Relaxed surfaces of CaHf2N3 (P-3m1)

Miller indices refer to the conventional cell with roughly a = 3.2 Å, c = 8.2 Å. A slab's termination, or an adsorbate's site, needn't be the most stable one. Unless it was free, the lattice is the bulk crystal's, which may come from another functional.

A (10-12) slab with H added as an adsorbate (Ca8HHf16N24), relaxed in RPBE with the first 24 atoms held:
49
Lattice="6.5669 0 0 0 10.0567 0 0 0 22.3306" pbc="T T F"
N 1.642 4.878 6.303
N 4.925 4.878 6.303
Ca 0 6.881 6.294
Ca 3.283 6.881 6.294
N 1.642 1.792 6.447
N 4.925 1.792 6.447
Hf 0 3.487 6.505
Hf 3.283 3.487 6.505
N 1.642 8.773 6.481
N 4.925 8.773 6.481
Hf 0 0.181 6.606
Hf 3.283 0.181 6.606
N 0 3.37 8.599
N 3.283 3.37 8.599
N 0 0.224 8.72
N 3.283 0.224 8.72
Ca 1.642 5.268 8.735
Ca 4.925 5.268 8.735
Hf 1.642 1.829 8.792
Hf 4.925 1.829 8.792
N 0 7.082 8.807
N 3.283 7.082 8.807
Hf 1.642 8.614 8.79
Hf 4.925 8.614 8.79
N 1.642 1.773 11.029
N 4.925 1.768 11.014
Hf 0.017 0.235 11.062
Hf 3.267 0.235 11.062
Ca 0.002 3.586 11.101
Ca 3.281 3.586 11.101
Hf 0.02 7.046 11.055
Hf 3.263 7.046 11.055
N 1.642 8.636 11.099
N 4.925 8.631 11.123
N 1.642 5.501 11.238
N 4.925 5.492 11.225
Hf 4.925 8.68 13.236
N 3.294 0.096 13.318
N 6.556 0.096 13.318
Hf 1.642 5.372 13.336
Hf 4.925 5.375 13.312
N 3.298 7.064 13.352
N 6.552 7.064 13.352
N 0.004 3.984 13.52
N 3.28 3.984 13.52
Hf 1.642 8.703 13.514
Ca 1.642 1.985 13.581
Ca 4.925 1.976 13.556
H 1.642 8.715 15.434
